Relaxed structures: P-3m1 MgCl2(0001) on P21/m HfSe3(001)

11 cells of MgCl2(0001) on 6 of HfSe3(001), with [5-4-10] along [1-20]; the film is strained by +1.0% and −4.4% in the plane and +2.3% along its normal. The learned potential PET-MAD placed the film on the substrate, for up to three pairs of terminations. DFT then relaxed up to 6 Å on each side of the interface, with the rest of the substrate held and the rest of the film rigid, and the same atoms of each slab alone.

The interface (88 Cl, 36 Hf, 44 Mg and 108 Se atoms), relaxed in r2SCAN+rVV10:
276
Lattice="7.4461 5.3766 0 -7.4461 10.7531 0 0 0 64" pbc="T T F"
Se 0.925 2.143 7.526
Se -2.791 5.163 7.505
Se 0.932 5.163 7.505
Se 4.656 5.163 7.505
Se -2.799 7.519 7.526
Se 0.925 7.519 7.526
Se 4.648 7.519 7.526
Se -6.514 10.54 7.505
Se -2.791 10.54 7.505
Se 0.932 10.54 7.505
Se -2.798 12.896 7.526
Se 0.925 12.896 7.526
Hf -0.933 6.336 9.126
Hf 2.79 6.336 9.126
Hf 6.513 6.336 9.126
Hf -4.657 11.713 9.126
Hf -0.933 11.713 9.126
Hf 2.79 11.713 9.126
Se -0.93 3.65 10.116
Se 2.793 3.65 10.116
Se -4.654 9.026 10.116
Se -0.93 9.026 10.116
Se 2.792 9.026 10.116
Se -0.93 14.403 10.116
Se 0.93 0.956 11.096
Se -2.793 6.333 11.096
Se 0.93 6.333 11.096
Se 4.653 6.333 11.096
Se -2.793 11.709 11.096
Se 0.93 11.709 11.096
Hf 0.931 3.645 12.083
Hf 4.654 3.645 12.083
Hf -2.792 9.022 12.083
Hf 0.931 9.022 12.083
Hf 4.654 9.022 12.083
Hf 0.931 14.398 12.083
Se -0.931 2.452 13.681
Se 2.792 2.452 13.681
Se -0.931 4.816 13.713
Se 2.792 4.816 13.713
Se 6.515 4.816 13.713
Se -4.654 7.828 13.681
Se -0.931 7.828 13.681
Se 2.792 7.828 13.681
Se -4.654 10.192 13.713
Se -0.931 10.192 13.713
Se 2.792 10.192 13.713
Se -0.931 13.205 13.681
Se 0.931 1.014 16.923
Se -2.792 6.39 16.923
Se 0.931 6.39 16.923
Se 4.654 6.39 16.923
Se -2.792 11.767 16.923
Se 0.931 11.767 16.923
Se 0.931 3.378 16.955
Se 4.654 3.378 16.955
Se -2.792 8.754 16.955
Se 0.931 8.754 16.955
Se 4.654 8.754 16.955
Se 0.931 14.131 16.955
Hf -0.931 2.184 18.553
Hf 2.792 2.184 18.553
Hf -4.654 7.561 18.553
Hf -0.931 7.561 18.553
Hf 2.792 7.561 18.553
Hf -0.931 12.937 18.553
Se -0.931 4.875 19.532
Se 2.792 4.875 19.532
Se 6.515 4.876 19.532
Se -4.654 10.252 19.532
Se -0.931 10.252 19.532
Se 2.792 10.252 19.532
Se 0.931 2.185 20.519
Se -2.792 7.561 20.519
Se 0.931 7.561 20.519
Se 4.654 7.561 20.519
Se -2.792 12.938 20.519
Se 0.931 12.938 20.519
Hf -2.792 4.876 21.498
Hf 0.931 4.876 21.498
Hf 4.654 4.876 21.498
Hf -6.515 10.253 21.498
Hf -2.792 10.253 21.498
Hf 0.931 10.253 21.498
Se -0.931 3.683 23.096
Se 2.792 3.683 23.096
Se -0.931 6.047 23.128
Se 2.792 6.047 23.128
Se 6.515 6.047 23.128
Se -4.654 9.059 23.096
Se -0.931 9.059 23.096
Se 2.792 9.059 23.096
Se -4.654 11.423 23.128
Se -0.931 11.423 23.128
Se 2.792 11.423 23.128
Se -0.931 14.436 23.096
Se 0.931 2.244 26.338
Se -2.792 7.621 26.338
Se 0.931 7.621 26.338
Se 4.654 7.621 26.338
Se -2.792 12.998 26.338
Se 0.931 12.998 26.338
Se -2.792 4.609 26.371
Se 0.931 4.609 26.371
Se 4.654 4.609 26.371
Se -6.515 9.985 26.371
Se -2.792 9.985 26.371
Se 0.931 9.985 26.371
Hf -0.931 3.415 27.968
Hf 2.792 3.415 27.968
Hf -4.654 8.792 27.968
Hf -0.931 8.792 27.968
Hf 2.792 8.792 27.968
Hf -0.931 14.168 27.968
Se -0.933 6.106 28.945
Se 2.793 6.106 28.949
Se -4.653 11.48 28.946
Se -0.927 11.482 28.944
Se 2.792 11.481 28.945
Se 6.515 6.104 28.95
Se 0.93 3.415 29.934
Se 4.657 3.415 29.935
Se -2.793 8.791 29.935
Se 0.932 8.791 29.936
Se 4.652 8.791 29.937
Se 0.932 14.168 29.938
Hf 0.934 0.724 30.914
Hf -2.797 6.108 30.912
Hf 0.926 6.109 30.911
Hf 4.653 6.106 30.918
Hf -2.786 11.475 30.908
Hf 0.933 11.48 30.912
Se -0.926 1.908 32.528
Se -0.937 4.922 32.507
Se 2.784 4.913 32.502
Se 6.517 4.924 32.538
Se -4.666 7.284 32.534
Se -0.946 7.281 32.532
Se -4.64 10.306 32.537
Se -0.913 10.291 32.517
Se 2.8 10.302 32.532
Se -4.645 12.666 32.498
Se -0.93 12.65 32.531
Se 2.785 7.272 32.551
Cl -2.994 6.81 35.934
Cl -2.352 10.254 35.949
Cl 1.047 11.224 35.928
Cl 2.394 1.945 36.035
Cl -0.271 4.364 36.015
Cl 3.1 5.358 36.038
Cl 6.471 6.337 36.043
Cl 0.399 7.788 35.956
Cl 3.791 8.764 35.978
Cl -5.739 9.277 35.972
Cl -1.678 13.686 36.001
Mg -5.026 7.32 37.321
Mg -1.638 8.301 37.323
Mg 1.751 9.281 37.335
Mg -0.969 11.721 37.343
Mg 0.39 2.433 37.439
Mg 3.772 3.411 37.431
Mg -2.31 4.88 37.364
Mg 1.073 5.86 37.401
Mg 4.455 6.838 37.425
Mg -4.355 10.737 37.379
Mg -0.292 15.137 37.407
Cl -3.655 8.78 38.735
Cl -0.275 9.774 38.726
Cl 3.104 10.763 38.734
Cl -1.635 2.954 38.807
Cl 1.756 3.921 38.822
Cl 5.145 4.886 38.82
Cl -0.96 6.373 38.757
Cl 2.424 7.358 38.783
Cl -6.358 11.225 38.806
Cl -2.971 12.198 38.78
Cl 0.412 13.175 38.753
Cl 2.496 2 41.88
Cl -0.211 4.444 41.88
Cl 3.173 5.421 41.88
Cl 6.558 6.399 41.88
Cl -2.919 6.888 41.88
Cl 0.466 7.865 41.88
Cl 3.85 8.843 41.88
Cl -5.627 9.331 41.88
Cl -2.242 10.309 41.88
Cl 1.143 11.287 41.88
Cl -1.565 13.73 41.88
Mg 0.475 2.497 43.276
Mg 3.86 3.474 43.276
Mg -2.232 4.941 43.276
Mg 1.152 5.918 43.276
Mg 4.537 6.896 43.276
Mg -4.94 7.384 43.276
Mg -1.555 8.362 43.276
Mg 1.829 9.34 43.276
Mg -4.263 10.806 43.276
Mg -0.879 11.783 43.276
Mg -0.202 15.205 43.276
Cl -1.545 2.994 44.669
Cl 1.84 3.972 44.669
Cl 5.224 4.95 44.669
Cl -0.868 6.416 44.669
Cl 2.517 7.393 44.669
Cl -3.576 8.86 44.669
Cl -0.191 9.837 44.669
Cl 3.194 10.815 44.669
Cl -6.283 11.304 44.669
Cl -2.899 12.281 44.669
Cl 0.486 13.259 44.669
Cl 2.496 2 47.861
Cl -0.211 4.444 47.861
Cl 3.173 5.421 47.861
Cl 6.558 6.399 47.861
Cl -2.919 6.888 47.861
Cl 0.466 7.865 47.861
Cl 3.85 8.843 47.861
Cl -5.627 9.331 47.861
Cl -2.242 10.309 47.861
Cl 1.143 11.287 47.861
Cl -1.565 13.73 47.861
Mg 0.475 2.497 49.257
Mg 3.86 3.474 49.257
Mg -2.232 4.941 49.257
Mg 1.152 5.918 49.257
Mg 4.537 6.896 49.257
Mg -4.94 7.384 49.257
Mg -1.555 8.362 49.257
Mg 1.829 9.34 49.257
Mg -4.263 10.806 49.257
Mg -0.879 11.783 49.257
Mg -0.202 15.205 49.257
Cl -1.545 2.994 50.651
Cl 1.84 3.972 50.651
Cl 5.224 4.95 50.651
Cl -0.868 6.416 50.651
Cl 2.517 7.393 50.651
Cl -3.576 8.86 50.651
Cl -0.191 9.837 50.651
Cl 3.194 10.815 50.651
Cl -6.283 11.304 50.651
Cl -2.899 12.281 50.651
Cl 0.486 13.259 50.651
Cl 2.56 2.046 53.735
Cl -0.148 4.49 53.735
Cl 3.237 5.468 53.735
Cl 6.622 6.445 53.735
Cl -2.855 6.934 53.735
Cl 0.529 7.912 53.735
Cl 3.914 8.889 53.735
Cl -5.563 9.378 53.735
Cl -2.178 10.355 53.735
Cl 1.206 11.333 53.735
Cl -1.501 13.777 53.735
Mg 0.542 2.545 55.122
Mg 3.927 3.522 55.122
Mg -2.165 4.989 55.122
Mg 1.219 5.966 55.122
Mg 4.604 6.944 55.122
Mg -4.873 7.433 55.122
Mg -1.488 8.41 55.122
Mg 1.896 9.388 55.122
Mg -4.196 10.854 55.122
Mg -0.811 11.832 55.122
Mg -0.134 15.253 55.122
Cl -1.478 3.044 56.522
Cl 1.907 4.022 56.522
Cl 5.291 4.999 56.522
Cl -0.801 6.465 56.522
Cl 2.583 7.443 56.522
Cl -3.509 8.909 56.522
Cl -0.124 9.887 56.522
Cl 3.26 10.865 56.522
Cl -6.216 11.353 56.522
Cl -2.832 12.331 56.522
Cl 0.553 13.308 56.522

The strained slab of P-3m1 MgCl2(0001) alone (88 Cl and 44 Mg atoms), relaxed in r2SCAN+rVV10:
132
Lattice="7.4461 5.3766 0 -7.4461 10.7531 0 0 0 33.6" pbc="T T F"
Cl 2.404 1.93 6.538
Cl -0.304 4.374 6.538
Cl 3.081 5.352 6.538
Cl 6.466 6.329 6.538
Cl -3.011 6.818 6.538
Cl 0.373 7.796 6.538
Cl 3.758 8.773 6.538
Cl -5.719 9.262 6.538
Cl -2.334 10.239 6.538
Cl 1.05 11.217 6.538
Cl -1.657 13.661 6.538
Mg 0.385 2.432 7.936
Mg 3.769 3.409 7.936
Mg -2.323 4.876 7.936
Mg 1.062 5.853 7.936
Mg 4.446 6.831 7.936
Mg -5.03 7.32 7.936
Mg -1.646 8.297 7.936
Mg 1.739 9.275 7.936
Mg -4.354 10.741 7.936
Mg -0.969 11.719 7.936
Mg -0.292 15.14 7.936
Cl -1.632 2.93 9.325
Cl 1.753 3.907 9.325
Cl 5.137 4.885 9.325
Cl -0.955 6.351 9.325
Cl 2.43 7.329 9.325
Cl -3.663 8.795 9.325
Cl -0.278 9.772 9.325
Cl 3.107 10.75 9.325
Cl -6.37 11.239 9.325
Cl -2.986 12.216 9.325
Cl 0.399 13.194 9.325
Cl 2.49 2 12.42
Cl -0.217 4.444 12.42
Cl 3.167 5.421 12.42
Cl 6.552 6.399 12.42
Cl -2.925 6.888 12.42
Cl 0.46 7.865 12.42
Cl 3.844 8.843 12.42
Cl -5.633 9.331 12.42
Cl -2.248 10.309 12.42
Cl 1.137 11.287 12.42
Cl -1.571 13.73 12.42
Mg 0.469 2.497 13.816
Mg 3.854 3.474 13.816
Mg -2.238 4.941 13.816
Mg 1.146 5.918 13.816
Mg 4.531 6.896 13.816
Mg -4.946 7.384 13.816
Mg -1.561 8.362 13.816
Mg 1.823 9.34 13.816
Mg -4.269 10.806 13.816
Mg -0.884 11.783 13.816
Mg -0.207 15.205 13.816
Cl -1.551 2.994 15.21
Cl 1.834 3.972 15.21
Cl 5.218 4.95 15.21
Cl -0.874 6.416 15.21
Cl 2.511 7.394 15.21
Cl -3.581 8.86 15.21
Cl -0.197 9.837 15.21
Cl 3.188 10.815 15.21
Cl -6.289 11.304 15.21
Cl -2.904 12.281 15.21
Cl 0.48 13.259 15.21
Cl 2.49 2 18.401
Cl -0.217 4.444 18.401
Cl 3.167 5.421 18.401
Cl 6.552 6.399 18.401
Cl -2.925 6.888 18.401
Cl 0.46 7.865 18.401
Cl 3.844 8.843 18.401
Cl -5.633 9.331 18.401
Cl -2.248 10.309 18.401
Cl 1.137 11.287 18.401
Cl -1.571 13.73 18.401
Mg 0.469 2.497 19.797
Mg 3.854 3.474 19.797
Mg -2.238 4.941 19.797
Mg 1.146 5.918 19.797
Mg 4.531 6.896 19.797
Mg -4.946 7.384 19.797
Mg -1.561 8.362 19.797
Mg 1.823 9.34 19.797
Mg -4.269 10.806 19.797
Mg -0.884 11.783 19.797
Mg -0.207 15.205 19.797
Cl -1.551 2.994 21.191
Cl 1.834 3.972 21.191
Cl 5.218 4.95 21.191
Cl -0.874 6.416 21.191
Cl 2.511 7.394 21.191
Cl -3.581 8.86 21.191
Cl -0.197 9.837 21.191
Cl 3.188 10.815 21.191
Cl -6.289 11.304 21.191
Cl -2.904 12.281 21.191
Cl 0.48 13.259 21.191
Cl 2.554 2.046 24.275
Cl -0.153 4.49 24.275
Cl 3.231 5.468 24.275
Cl 6.616 6.445 24.275
Cl -2.861 6.934 24.275
Cl 0.523 7.912 24.275
Cl 3.908 8.889 24.275
Cl -5.569 9.378 24.275
Cl -2.184 10.355 24.275
Cl 1.2 11.333 24.275
Cl -1.507 13.777 24.275
Mg 0.537 2.545 25.662
Mg 3.921 3.522 25.662
Mg -2.171 4.989 25.662
Mg 1.214 5.966 25.662
Mg 4.598 6.944 25.662
Mg -4.879 7.433 25.662
Mg -1.494 8.41 25.662
Mg 1.89 9.388 25.662
Mg -4.202 10.854 25.662
Mg -0.817 11.832 25.662
Mg -0.14 15.253 25.662
Cl -1.484 3.044 27.062
Cl 1.901 4.022 27.062
Cl 5.285 4.999 27.062
Cl -0.807 6.465 27.062
Cl 2.578 7.443 27.062
Cl -3.515 8.909 27.062
Cl -0.13 9.887 27.062
Cl 3.255 10.865 27.062
Cl -6.222 11.353 27.062
Cl -2.838 12.331 27.062
Cl 0.547 13.308 27.062
